Relaxed structures from a DFT study of one CH4 molecule in amorphous SiOCN with 11% H (modelled as Si40O40N18C10H14)

They can include metastable forms, forms that only their symmetry keeps from distorting, and reference structures, such as a clean host or a free molecule. Many lattices were held, and may come from another functional. Learned potentials proposed many of the starting structures, and made any amorphous part.

A cell of the film with one added CH4 (11 C, 18 H, 18 N, 40 O and 40 Si atoms), relaxed in r2SCAN+rVV10:
127
Lattice="11.5978 0.2171 0.1081 0.2184 11.4868 0.0479 0.108 0.0469 11.7764" pbc="T T T"
O 9.185 3.07 0.135
Si 4.696 10.041 0.149
Si 2.887 4.265 0.178
N 6.404 10.639 0.163
Si 7.196 6.725 0.252
O 1.508 5.123 0.391
Si 4.389 6.969 0.365
O 4.779 1.912 0.684
N 8.313 5.537 0.783
O 11.509 2.357 0.932
Si 6.09 2.781 1.072
O 5.851 6.913 1.167
O 3.054 7.166 1.21
O 7.15 1.563 1.378
Si 0.534 5.576 1.629
O 4.049 9.765 1.621
Si 7.111 11.439 1.591
O 3.207 3.736 1.682
O 11.715 7.375 1.78
N 10.842 4.682 2.017
O 8.61 10.888 2.059
Si 9.171 5.11 2.193
O 5.799 3.828 2.306
Si 11.37 3.072 2.432
O 8.39 3.8 2.792
Si 2.782 6.878 2.771
O 10.832 9.46 2.869
O 6.125 11.248 2.88
Si 0.367 8.097 3.019
O 8.165 8.595 3.05
O 1.234 2.793 3.055
Si 2.425 3.923 3.085
C 1.607 5.517 3.101
Si 9.245 9.833 3.118
N 2.103 8.434 3.227
Si 3.519 9.522 3.169
O 4.612 1.952 3.341
O 9.248 6.316 3.268
O 4.249 6.43 3.285
H 2.472 0.383 3.457
H 5.866 9.188 3.496
O 10.361 2.446 3.555
Si 5.074 3.451 3.726
Si 4.844 0.464 3.874
Si 8.227 7.291 4.04
C 3.382 11.161 3.977
Si 8.893 2.982 4.115
C 5.033 8.844 4.116
N 3.585 4.066 4.34
N 6.839 6.359 4.443
Si 5.239 7.062 4.41
H 8.008 0.657 4.491
O 11.641 7.429 4.517
Si 0.778 5.755 4.697
O 9.347 10.342 4.68
H 3.079 11.033 5.024
C 8.136 1.58 5.051
N 6.148 3.586 5.052
H 5.122 9.384 5.069
O 5.53 0.739 5.336
N 8.751 4.264 5.313
O 11.4 4.758 5.308
O 8.822 7.932 5.396
Si 7.169 4.95 5.522
H 8.931 1.358 5.781
Si 6.487 2.004 5.803
Si 3.496 5.094 5.75
O 1.965 5.693 5.846
H 1.259 1.739 5.854
N 4.527 6.487 5.866
Si 9.374 9.35 5.978
Si 10.084 4.631 6.269
H 11.79 8.74 6.398
H 2.786 1.682 6.783
O 9.862 6.105 6.826
C 1.697 1.715 6.855
O 6.493 8.123 6.926
O 3.992 4.196 7.018
C 10.873 8.876 6.973
O 8.311 9.935 7.09
Si 5.534 6.825 7.206
H 1.336 0.831 7.388
N 6.091 2.34 7.445
H 1.399 2.623 7.387
C 6.708 5.364 7.36
O 10.166 3.497 7.464
Si 5.476 3.964 7.705
Si 10.333 7.292 7.842
H 11.06 9.618 7.761
Si 7.54 8.81 7.99
H 0.648 5.772 8.277
O 4.733 7.306 8.559
C 8.758 7.629 8.775
Si 6.64 1.651 8.939
Si 7.815 5.968 8.921
N 11.47 6.448 8.856
Si 9.491 3.216 8.95
O 8.065 2.452 9.062
H 11.534 2.111 9.327
O 5.122 4.144 9.265
O 7.357 11.64 9.263
N 6.595 9.251 9.374
C 9.035 4.832 9.748
Si 5.592 7.926 9.832
H 9.762 10.617 9.759
O 5.342 1.71 9.914
N 10.688 2.299 9.86
H 2.738 3.102 9.959
Si 10.626 5.758 10.18
C 6.597 6.377 10.323
Si 7.371 10.453 10.391
Si 9.202 8.244 10.542
Si 5.602 4.867 10.62
C 9.235 10.091 10.559
N 3.003 2.888 10.922
O 11.363 4.564 11.006
O 10.331 7.144 11.025
Si 4.191 1.587 11.056
H 2.925 11.216 11.06
N 4.672 8.471 11.163
N 3.92 11.401 11.174
Si 10.844 3.042 11.406
Si 8.302 4.297 11.395
N 6.664 3.777 11.483
N 4.223 5.427 11.455
H 9.61 10.45 11.526
O 8.091 8.16 11.773

A cell of the film with one added CH4 (11 C, 18 H, 18 N, 40 O and 40 Si atoms), relaxed in r2SCAN+rVV10:
127
Lattice="11.5978 0.2171 0.1081 0.2184 11.4868 0.0479 0.108 0.0469 11.7764" pbc="T T T"
Si 2.89 4.253 0.13
Si 4.704 10.033 0.103
N 6.413 10.628 0.118
Si 7.201 6.708 0.202
O 1.512 5.117 0.338
Si 4.396 6.957 0.32
H 1.624 9.632 0.33
O 4.785 1.905 0.637
N 8.322 5.519 0.726
O 11.51 2.343 0.891
Si 6.096 2.772 1.024
O 5.858 6.897 1.12
O 3.058 7.155 1.162
O 7.155 1.553 1.332
Si 7.119 11.429 1.547
O 3.205 3.723 1.633
Si 0.537 5.56 1.584
O 4.062 9.752 1.577
O 11.714 7.358 1.735
N 10.847 4.666 1.978
O 8.618 10.88 2.02
Si 9.176 5.094 2.142
O 5.804 3.823 2.255
Si 11.374 3.057 2.392
O 8.394 3.785 2.74
Si 2.785 6.867 2.724
O 10.839 9.452 2.813
O 6.132 11.235 2.835
O 1.239 2.782 3.013
Si 2.428 3.913 3.039
Si 0.371 8.089 2.967
O 8.169 8.591 3.013
C 1.608 5.507 3.054
Si 3.525 9.512 3.123
Si 9.254 9.824 3.076
O 9.248 6.306 3.211
O 4.253 6.423 3.238
N 2.108 8.426 3.174
O 4.625 1.941 3.286
H 2.482 0.375 3.388
O 10.364 2.431 3.512
H 5.87 9.197 3.479
Si 5.081 3.441 3.675
Si 4.85 0.455 3.825
C 3.385 11.156 3.921
Si 8.233 7.278 3.992
Si 8.894 2.966 4.066
C 5.032 8.836 4.082
N 3.593 4.054 4.287
H 7.998 0.643 4.429
N 6.844 6.349 4.396
Si 5.244 7.052 4.365
O 11.647 7.428 4.468
O 9.372 10.322 4.642
Si 0.785 5.754 4.655
C 8.135 1.562 4.996
N 6.153 3.574 5.002
H 5.101 9.365 5.043
H 3.072 11.039 4.965
O 5.53 0.729 5.29
N 8.755 4.245 5.263
O 11.393 4.78 5.283
O 8.843 7.906 5.349
Si 7.175 4.937 5.474
H 8.93 1.33 5.721
Si 3.501 5.081 5.701
Si 6.49 1.992 5.754
O 1.984 5.697 5.781
N 4.533 6.472 5.819
Si 9.387 9.325 5.936
Si 10.08 4.607 6.236
H 11.799 8.703 6.363
O 9.774 6.052 6.836
O 6.493 8.113 6.878
C 10.882 8.835 6.939
O 3.993 4.172 6.963
O 8.321 9.915 7.042
Si 5.536 6.813 7.158
C 6.706 5.352 7.312
N 6.108 2.332 7.398
O 10.165 3.448 7.406
Si 5.475 3.95 7.655
H 11.064 9.573 7.733
Si 10.319 7.251 7.793
Si 7.539 8.799 7.944
O 4.733 7.297 8.512
C 8.748 7.618 8.731
N 11.459 6.357 8.757
H 0.779 6.538 8.841
Si 6.652 1.641 8.893
Si 9.504 3.197 8.899
Si 7.812 5.958 8.864
O 8.08 2.432 9.031
O 5.117 4.136 9.215
O 7.358 11.625 9.208
H 11.566 2.145 9.288
N 6.592 9.242 9.326
C 9.04 4.821 9.684
H 9.766 10.605 9.717
N 10.709 2.298 9.816
Si 5.596 7.914 9.786
O 5.356 1.707 9.868
H 2.758 3.101 9.906
Si 10.611 5.742 10.133
C 6.599 6.364 10.274
Si 7.372 10.443 10.342
H 1.8 9.317 10.363
Si 9.203 8.231 10.494
C 9.232 10.079 10.513
Si 5.602 4.856 10.569
N 3.011 2.879 10.871
Si 4.202 1.579 11.008
O 11.339 4.568 10.992
O 10.352 7.143 10.983
H 0.595 10.493 10.991
H 2.944 11.206 11.001
N 4.678 8.459 11.118
N 3.937 11.394 11.123
C 1.137 9.565 11.197
Si 8.306 4.281 11.339
Si 10.844 3.034 11.369
N 6.667 3.767 11.43
N 4.225 5.418 11.407
H 0.433 8.749 11.354
H 9.605 10.434 11.481
O 8.099 8.141 11.728
O 9.287 3.093 11.855

A cell of the film with one added CH4 (11 C, 18 H, 18 N, 40 O and 40 Si atoms), relaxed in r2SCAN+rVV10:
127
Lattice="11.5978 0.2171 0.1081 0.2184 11.4868 0.0479 0.108 0.0469 11.7764" pbc="T T T"
O 9.174 3.059 0.123
Si 4.697 10.04 0.148
Si 2.883 4.263 0.175
Si 7.196 6.721 0.243
N 6.405 10.637 0.16
O 1.506 5.128 0.382
Si 4.389 6.966 0.363
O 4.777 1.913 0.68
N 8.315 5.532 0.77
O 11.504 2.357 0.931
Si 6.088 2.782 1.068
O 5.852 6.91 1.162
O 3.053 7.164 1.207
O 7.147 1.563 1.373
Si 0.53 5.576 1.625
O 4.051 9.761 1.619
Si 7.111 11.438 1.59
O 3.198 3.732 1.678
O 11.714 7.376 1.775
N 10.84 4.68 2.019
O 8.61 10.889 2.062
Si 9.168 5.106 2.185
O 5.795 3.831 2.299
Si 11.366 3.071 2.432
O 8.386 3.796 2.781
Si 2.779 6.877 2.769
O 10.833 9.465 2.861
O 6.126 11.244 2.878
Si 0.366 8.1 3.013
O 1.229 2.793 3.057
Si 2.419 3.923 3.082
C 1.6 5.517 3.097
O 8.163 8.599 3.053
Si 9.246 9.833 3.118
N 2.102 8.435 3.221
Si 3.517 9.522 3.167
O 4.618 1.95 3.332
O 9.242 6.317 3.256
O 4.247 6.43 3.281
H 2.473 0.385 3.444
O 10.355 2.442 3.55
H 5.864 9.199 3.51
Si 5.073 3.45 3.72
Si 4.844 0.463 3.869
Si 8.226 7.289 4.035
C 3.381 11.163 3.967
Si 8.886 2.977 4.106
C 5.027 8.844 4.12
N 3.584 4.063 4.332
N 6.837 6.358 4.439
Si 5.237 7.061 4.408
H 7.995 0.651 4.476
O 11.638 7.437 4.512
Si 0.777 5.764 4.699
O 9.359 10.334 4.683
C 8.129 1.573 5.038
N 6.144 3.583 5.047
H 3.074 11.04 5.013
H 5.104 9.378 5.078
O 5.525 0.737 5.333
N 8.747 4.256 5.302
O 11.386 4.788 5.328
O 8.832 7.921 5.391
H 11.743 11.669 5.441
Si 7.167 4.947 5.517
Si 3.494 5.091 5.745
H 8.928 1.348 5.762
Si 6.485 2.001 5.797
O 1.976 5.707 5.825
H 0.67 1.45 5.922
N 4.527 6.482 5.863
Si 9.379 9.338 5.98
C 0.281 0.465 6.189
Si 10.07 4.62 6.277
H 11.791 8.717 6.403
H 1.286 11.355 6.706
O 9.763 6.066 6.871
O 6.489 8.122 6.922
H 11.048 0.798 6.998
O 3.985 4.183 7.008
C 10.874 8.844 6.98
O 8.315 9.928 7.086
Si 5.53 6.823 7.201
N 6.1 2.34 7.442
O 10.147 3.465 7.45
C 6.7 5.361 7.356
Si 5.469 3.959 7.699
Si 10.311 7.261 7.832
H 11.056 9.585 7.771
Si 7.535 8.81 7.988
O 4.726 7.306 8.554
N 11.45 6.363 8.793
C 8.744 7.629 8.774
Si 6.641 1.65 8.938
Si 9.491 3.212 8.944
Si 7.806 5.97 8.908
H 0.779 6.528 8.864
O 8.066 2.449 9.079
H 11.551 2.152 9.324
O 5.113 4.142 9.259
O 7.357 11.638 9.258
N 6.588 9.253 9.371
C 9.032 4.834 9.731
Si 5.589 7.925 9.828
H 9.76 10.617 9.754
O 5.341 1.708 9.91
N 10.697 2.309 9.856
H 2.743 3.107 9.953
Si 10.607 5.754 10.175
C 6.592 6.375 10.317
Si 7.37 10.451 10.387
Si 9.205 8.242 10.538
Si 5.596 4.866 10.612
C 9.234 10.089 10.555
N 3.001 2.888 10.916
O 11.336 4.577 11.031
O 10.354 7.155 11.024
Si 4.19 1.587 11.053
H 2.922 11.217 11.071
N 4.668 8.469 11.16
N 3.919 11.4 11.173
Si 10.837 3.045 11.408
Si 8.299 4.293 11.383
N 6.66 3.778 11.475
N 4.218 5.427 11.45
H 9.609 10.451 11.521
O 8.096 8.153 11.768

A cell of the film with one added CH4 (11 C, 18 H, 18 N, 40 O and 40 Si atoms), relaxed in r2SCAN+rVV10:
127
Lattice="11.5978 0.2171 0.1081 0.2184 11.4868 0.0479 0.108 0.0469 11.7764" pbc="T T T"
O 9.176 3.055 0.121
Si 4.699 10.034 0.147
Si 2.885 4.259 0.173
Si 7.198 6.716 0.242
N 6.406 10.633 0.159
O 1.508 5.123 0.38
Si 4.391 6.962 0.362
O 4.779 1.91 0.677
N 8.318 5.528 0.767
O 11.505 2.355 0.931
Si 6.09 2.779 1.065
O 5.854 6.906 1.16
O 3.053 7.159 1.204
O 7.148 1.559 1.372
Si 0.532 5.573 1.623
O 4.059 9.749 1.62
Si 7.112 11.435 1.589
O 3.2 3.73 1.676
O 11.717 7.373 1.771
N 10.841 4.678 2.018
O 8.611 10.887 2.061
Si 9.17 5.104 2.183
O 5.798 3.831 2.295
Si 11.368 3.069 2.432
O 8.387 3.795 2.78
Si 2.78 6.875 2.767
O 10.832 9.459 2.856
O 6.126 11.241 2.876
Si 0.366 8.098 3.009
O 1.231 2.792 3.055
Si 2.421 3.922 3.081
C 1.602 5.515 3.096
O 8.161 8.599 3.055
Si 9.247 9.831 3.118
N 2.102 8.433 3.219
Si 3.518 9.52 3.166
O 4.624 1.95 3.328
O 9.241 6.316 3.251
O 4.248 6.433 3.281
H 2.481 0.387 3.404
H 5.863 9.221 3.549
O 10.357 2.441 3.55
Si 5.076 3.45 3.716
Si 4.843 0.462 3.865
Si 8.225 7.286 4.034
C 3.376 11.169 3.95
Si 8.887 2.975 4.105
C 5.02 8.847 4.136
N 3.587 4.062 4.329
N 6.837 6.357 4.439
Si 5.237 7.062 4.41
H 7.99 0.651 4.466
O 11.64 7.436 4.509
Si 0.778 5.763 4.697
O 9.363 10.33 4.684
C 8.126 1.569 5.033
N 6.146 3.581 5.045
H 3.054 11.061 4.993
H 5.068 9.367 5.103
O 5.521 0.734 5.331
N 8.748 4.253 5.302
O 11.387 4.789 5.326
O 8.833 7.915 5.391
Si 7.169 4.944 5.516
Si 3.495 5.088 5.743
H 8.922 1.337 5.758
Si 6.483 1.997 5.794
O 1.978 5.707 5.823
N 4.527 6.479 5.863
Si 9.379 9.333 5.978
Si 10.073 4.614 6.277
H 11.792 8.714 6.403
H 2.817 8.971 6.779
O 9.764 6.059 6.876
O 6.486 8.119 6.923
O 3.987 4.179 7.006
C 10.874 8.842 6.979
O 8.313 9.923 7.084
Si 5.531 6.817 7.201
H 2.159 10.566 7.253
N 6.1 2.335 7.439
O 10.155 3.455 7.446
C 6.702 5.357 7.354
C 2.881 9.785 7.506
H 3.891 10.202 7.503
Si 5.47 3.955 7.696
Si 10.313 7.258 7.832
H 11.059 9.58 7.772
Si 7.534 8.805 7.987
H 2.664 9.389 8.5
O 4.73 7.292 8.557
N 11.454 6.363 8.793
C 8.745 7.626 8.773
Si 6.643 1.646 8.935
Si 9.495 3.205 8.94
Si 7.808 5.965 8.905
H 0.777 6.54 8.871
O 8.069 2.443 9.075
H 11.555 2.149 9.327
O 5.115 4.138 9.257
O 7.357 11.633 9.255
N 6.586 9.249 9.369
C 9.036 4.829 9.726
Si 5.591 7.918 9.828
H 9.761 10.613 9.754
O 5.342 1.703 9.906
N 10.7 2.305 9.856
H 2.744 3.103 9.951
Si 10.609 5.75 10.173
C 6.596 6.37 10.316
Si 7.37 10.447 10.385
Si 9.206 8.238 10.537
Si 5.598 4.861 10.61
C 9.235 10.085 10.554
N 3.003 2.883 10.914
O 11.337 4.574 11.03
O 10.355 7.151 11.022
Si 4.191 1.582 11.051
H 2.927 11.21 11.058
N 4.669 8.463 11.157
N 3.922 11.395 11.174
Si 10.839 3.042 11.408
Si 8.302 4.289 11.38
N 4.221 5.422 11.449
N 6.663 3.772 11.471
H 9.608 10.446 11.52
O 8.097 8.149 11.768

A cell of the film with one added CH4 (11 C, 18 H, 18 N, 40 O and 40 Si atoms), relaxed in r2SCAN+rVV10:
127
Lattice="11.5978 0.2171 0.1081 0.2184 11.4868 0.0479 0.108 0.0469 11.7764" pbc="T T T"
O 7.967 8.173 0.133
O 9.157 3.124 0.26
Si 2.868 4.33 0.313
Si 4.679 10.111 0.285
N 6.388 10.706 0.3
Si 7.179 6.786 0.383
O 1.49 5.194 0.521
Si 4.375 7.033 0.504
H 1.157 10.293 0.609
O 4.761 1.98 0.819
N 8.3 5.597 0.908
O 11.486 2.421 1.072
Si 6.072 2.849 1.206
O 5.836 6.974 1.303
O 3.036 7.232 1.345
O 7.131 1.63 1.514
Si 7.094 11.506 1.729
O 3.182 3.8 1.816
Si 0.513 5.637 1.766
O 4.035 9.831 1.757
O 11.69 7.434 1.919
N 10.823 4.743 2.16
O 8.593 10.957 2.202
Si 9.152 5.172 2.324
O 5.78 3.9 2.436
Si 11.35 3.135 2.574
O 8.369 3.862 2.921
Si 2.761 6.944 2.906
O 10.814 9.527 2.999
O 6.108 11.312 3.017
O 1.214 2.86 3.194
Si 2.404 3.99 3.221
C 1.585 5.584 3.237
Si 0.348 8.165 3.151
O 8.144 8.668 3.194
Si 3.499 9.59 3.303
Si 9.229 9.901 3.259
O 9.224 6.384 3.392
O 4.229 6.499 3.419
N 2.083 8.503 3.356
O 4.602 2.019 3.469
H 2.459 0.454 3.564
O 10.339 2.508 3.692
H 5.845 9.273 3.657
Si 5.057 3.519 3.857
Si 4.826 0.532 4.007
C 3.36 11.234 4.1
Si 8.869 3.044 4.247
Si 8.209 7.355 4.174
C 5.006 8.913 4.261
N 3.568 4.131 4.47
Si 5.219 7.129 4.547
H 7.974 0.721 4.611
N 6.82 6.426 4.578
O 11.623 7.505 4.652
Si 0.761 5.831 4.838
O 9.345 10.4 4.824
H 3.044 11.118 5.144
C 8.11 1.64 5.177
N 6.128 3.651 5.185
H 5.076 9.444 5.221
N 8.731 4.324 5.443
O 5.505 0.806 5.472
O 11.369 4.857 5.465
O 8.818 7.984 5.53
Si 7.151 5.015 5.656
H 8.906 1.409 5.903
Si 6.466 2.069 5.935
Si 3.477 5.158 5.883
O 1.959 5.774 5.965
N 4.509 6.55 6.001
Si 9.362 9.403 6.118
Si 10.056 4.685 6.417
H 11.774 8.782 6.544
O 9.75 6.13 7.016
O 3.969 4.249 7.146
O 6.469 8.19 7.059
C 10.857 8.913 7.119
O 8.296 9.993 7.224
Si 5.512 6.891 7.34
C 6.682 5.43 7.494
N 6.084 2.41 7.58
O 10.139 3.526 7.587
Si 5.452 4.028 7.837
H 11.04 9.651 7.913
Si 10.295 7.329 7.973
Si 7.514 8.877 8.126
O 4.708 7.372 8.694
N 11.435 6.436 8.938
C 8.725 7.697 8.912
Si 7.789 6.036 9.045
H 0.76 6.608 9.014
Si 6.628 1.719 9.075
Si 9.48 3.276 9.08
O 8.056 2.51 9.215
O 7.114 0.216 9.342
O 5.094 4.215 9.397
H 11.543 2.225 9.469
N 6.567 9.32 9.508
C 9.017 4.899 9.866
H 9.736 10.684 9.894
N 10.686 2.378 9.996
Si 5.571 7.991 9.968
O 5.332 1.787 10.05
H 2.733 3.179 10.089
Si 10.588 5.822 10.316
C 6.576 6.441 10.456
Si 7.346 10.52 10.523
Si 9.18 8.31 10.675
C 9.206 10.158 10.693
H 0.732 10.37 10.684
Si 5.579 4.933 10.751
N 2.988 2.957 11.053
Si 4.178 1.656 11.189
O 11.316 4.647 11.175
O 10.33 7.224 11.164
H 1.948 9.163 11.224
H 2.923 11.279 11.165
N 4.654 8.535 11.301
N 3.914 11.471 11.301
Si 10.821 3.111 11.549
Si 8.283 4.358 11.52
C 1.055 9.725 11.506
N 6.644 3.844 11.612
N 4.202 5.495 11.59
H 9.581 10.519 11.659
H 11.863 9.233 11.86

A cell of the film with one added CH4 (11 C, 18 H, 18 N, 40 O and 40 Si atoms), relaxed in r2SCAN+rVV10:
127
Lattice="11.5978 0.2171 0.1081 0.2184 11.4868 0.0479 0.108 0.0469 11.7764" pbc="T T T"
Si 2.885 4.236 0.054
Si 7.199 6.695 0.121
Si 4.393 6.94 0.242
O 1.509 5.101 0.261
O 4.78 1.888 0.556
N 8.318 5.507 0.647
O 11.508 2.332 0.809
Si 6.09 2.756 0.946
O 5.856 6.885 1.041
O 3.055 7.137 1.085
O 7.149 1.537 1.254
Si 0.532 5.549 1.503
O 4.054 9.734 1.497
Si 7.113 11.412 1.468
O 3.198 3.703 1.557
O 11.716 7.349 1.652
N 10.842 4.654 1.897
O 8.613 10.864 1.939
Si 9.171 5.081 2.063
O 5.796 3.807 2.176
Si 11.368 3.044 2.31
Si 2.781 6.85 2.646
O 8.387 3.771 2.658
O 10.835 9.438 2.739
O 6.127 11.217 2.757
O 1.229 2.766 2.938
Si 0.368 8.073 2.889
O 8.166 8.574 2.93
Si 2.42 3.896 2.961
C 1.602 5.49 2.975
Si 3.52 9.495 3.044
Si 9.249 9.807 2.996
O 9.243 6.29 3.134
N 2.103 8.409 3.099
O 4.623 1.924 3.207
O 4.248 6.404 3.159
H 2.474 0.358 3.315
O 10.355 2.414 3.426
H 5.866 9.174 3.392
Si 5.074 3.424 3.596
Si 4.845 0.437 3.746
C 3.382 11.138 3.842
Si 8.227 7.263 3.913
Si 8.886 2.95 3.982
C 5.028 8.818 3.999
N 3.585 4.036 4.21
H 7.987 0.627 4.343
N 6.839 6.332 4.317
Si 5.239 7.034 4.286
O 11.64 7.411 4.389
Si 0.778 5.738 4.577
O 9.362 10.31 4.561
C 8.126 1.545 4.91
N 6.145 3.558 4.924
H 3.071 11.017 4.887
H 5.102 9.35 4.958
O 5.522 0.712 5.212
N 8.748 4.228 5.179
O 11.387 4.763 5.206
O 8.833 7.897 5.268
H 11.845 11.602 5.32
Si 7.169 4.921 5.394
H 8.925 1.31 5.631
Si 3.496 5.064 5.623
Si 6.484 1.975 5.674
O 1.977 5.68 5.703
N 4.528 6.456 5.741
H 0.551 1.488 5.761
Si 9.381 9.313 5.857
C 0.275 0.475 6.059
Si 10.07 4.594 6.154
H 11.794 8.694 6.282
H 1.324 11.489 6.636
O 9.761 6.041 6.746
H 11.002 0.734 6.826
O 6.489 8.097 6.799
O 3.988 4.157 6.887
C 10.875 8.818 6.857
O 8.315 9.902 6.964
Si 5.532 6.797 7.079
C 6.702 5.335 7.234
N 6.102 2.314 7.319
O 10.148 3.441 7.328
Si 5.471 3.933 7.577
H 11.055 9.558 7.649
Si 10.312 7.234 7.707
Si 7.535 8.783 7.865
O 4.728 7.28 8.432
N 11.45 6.335 8.667
H 0.78 6.499 8.732
C 8.745 7.603 8.651
Si 6.643 1.624 8.815
Si 9.493 3.185 8.822
Si 7.807 5.943 8.786
O 8.068 2.421 8.956
O 5.116 4.117 9.138
O 7.358 11.611 9.135
H 11.553 2.125 9.199
N 6.589 9.227 9.248
C 9.034 4.808 9.608
H 9.761 10.59 9.629
N 10.7 2.283 9.733
Si 5.591 7.898 9.707
O 5.342 1.682 9.786
H 2.743 3.082 9.831
Si 10.61 5.728 10.051
C 6.594 6.349 10.195
Si 7.372 10.425 10.264
Si 9.208 8.216 10.414
C 9.237 10.063 10.431
Si 5.599 4.839 10.491
N 3.003 2.861 10.794
Si 4.192 1.561 10.93
O 11.339 4.552 10.908
O 10.358 7.129 10.9
H 2.925 11.19 10.946
N 4.671 8.442 11.038
N 3.922 11.374 11.05
Si 10.842 3.02 11.285
Si 8.302 4.267 11.261
N 4.223 5.399 11.332
N 6.664 3.75 11.353
H 9.612 10.425 11.396
O 8.1 8.127 11.646
O 9.286 3.08 11.777
Si 4.807 10.06 11.802
N 6.515 10.658 11.815

A cell of the film with one added CH4 (11 C, 18 H, 18 N, 40 O and 40 Si atoms), relaxed in r2SCAN+rVV10:
127
Lattice="11.5815 -0.0167 -0.0418 -0.0167 11.3919 0.1708 -0.0417 0.1703 11.4235" pbc="T T T"
Si 0.805 3.097 0.298
Si 3.911 7.579 0.275
Si 6.08 5.607 0.434
O 5.464 7.096 0.453
N 6.765 2.419 0.738
Si 4.007 10.448 0.657
O 5.381 11.363 0.758
Si 5.275 1.575 0.954
Si 11.053 5.59 1
O 0.933 6.278 1.015
N 1.985 2.108 1.053
N 11.376 3.902 1.35
N 3 4.665 1.703
N 3.088 7.478 1.781
Si 7.236 3.53 2.032
O 8.84 3.618 1.955
N 6.424 5.066 2.01
Si 2.097 6.103 2.181
Si 2.867 2.976 2.302
N 10.304 6.42 2.287
H 9.285 6.472 2.299
N 3.696 10.14 2.306
H 6.189 8.209 2.415
H 11.248 1.156 2.627
Si 10.307 3.278 2.57
C 4.405 1.793 2.73
Si 3.804 8.499 2.918
N 10.566 1.689 3.172
C 5.521 7.838 3.206
Si 3.646 0.088 3.254
Si 5.999 6.001 3.418
O 6.924 2.967 3.508
O 1.953 3.176 3.639
O 10.454 4.287 3.829
Si 10.946 5.847 3.782
O 2.155 0.384 3.902
C 1.299 5.967 3.916
O 4.891 5.007 4.138
H 5.928 8.293 4.12
Si 5.731 2.174 4.259
H 7.909 7.176 4.344
N 2.856 8.472 4.311
O 6.424 0.743 4.593
H 8.112 5.429 4.586
C 7.388 6.249 4.599
Si 10.245 0.928 4.687
Si 1.718 4.313 4.798
O 4.321 10.749 4.75
O 8.941 11.331 4.871
O 10.205 6.496 5.056
Si 1.794 7.381 5.062
O -0.007 0.165 5.266
Si 1.594 0.132 5.42
Si 3.496 9.549 5.46
H 11.054 3.598 5.571
O 0.466 8.15 5.612
O 3.054 4.3 5.727
Si 4.633 4.545 5.691
Si 7.502 11.365 5.676
O 9.817 1.953 5.868
N 5.46 2.968 5.85
N 7.194 9.712 5.908
C 0.444 3.842 6.018
H 6.207 9.46 5.999
O 2.172 10.124 6.182
Si 10.738 7.465 6.255
O 4.573 8.731 6.339
H 0.862 2.9 6.41
Si 6.803 6.241 6.354
O 2.6 6.984 6.444
O 2.21 1.112 6.575
N 5.097 5.984 6.613
O 9.629 8.595 6.579
O 7.394 4.814 6.824
Si 4.079 7.313 7.067
Si 8.111 8.863 7.074
C 7.49 0.854 7.208
O 7.312 7.462 7.294
Si 9.222 1.708 7.362
Si 5.956 2.088 7.386
Si 0.297 4.781 7.58
C 11.068 6.41 7.714
O 4.571 1.326 7.809
O 8.976 3.179 7.899
Si 3.009 0.853 8.007
O 1.839 4.929 8.084
Si 7.784 4.184 8.233
H 10.084 6.246 8.168
O 10.491 1.183 8.345
H 0.087 6.967 8.5
O 8.211 9.731 8.461
N 4.088 7.969 8.644
O 11.367 3.651 8.655
O 3.209 10.691 8.687
O 3.902 3.853 8.808
H 0.657 9.533 8.816
Si 7.236 11.008 8.847
C 6.515 3.097 9.042
O 8.514 5.4 9.017
Si 2.303 3.754 9.079
O 5.75 10.314 9.053
C 1.949 1.885 9.189
Si 0.035 2.121 9.182
H 3.679 7.331 9.33
Si 4.289 9.582 9.275
H 10.733 9.249 9.699
C 0.233 9.401 9.815
Si 4.992 3.514 9.96
H 8.989 0.423 10.155
C 7.893 0.526 10.227
H 0.685 8.526 10.292
H 0.46 10.281 10.42
Si 7.52 2.355 10.554
Si 8.795 5.084 10.568
O 8.759 3.448 10.701
N 1.886 4.218 10.692
O 11.402 2.246 10.763
O 3.047 6.626 10.856
Si 2.694 1.654 10.973
N 4.306 2.263 10.983
N 4.892 4.836 11.022
O 10.16 5.795 11.045
N 4.035 9.295 11.002
O 7.524 5.783 11.245
H 7.584 11.361 11.297
Si 3.19 5.078 11.42
O 2.749 11.469 11.446
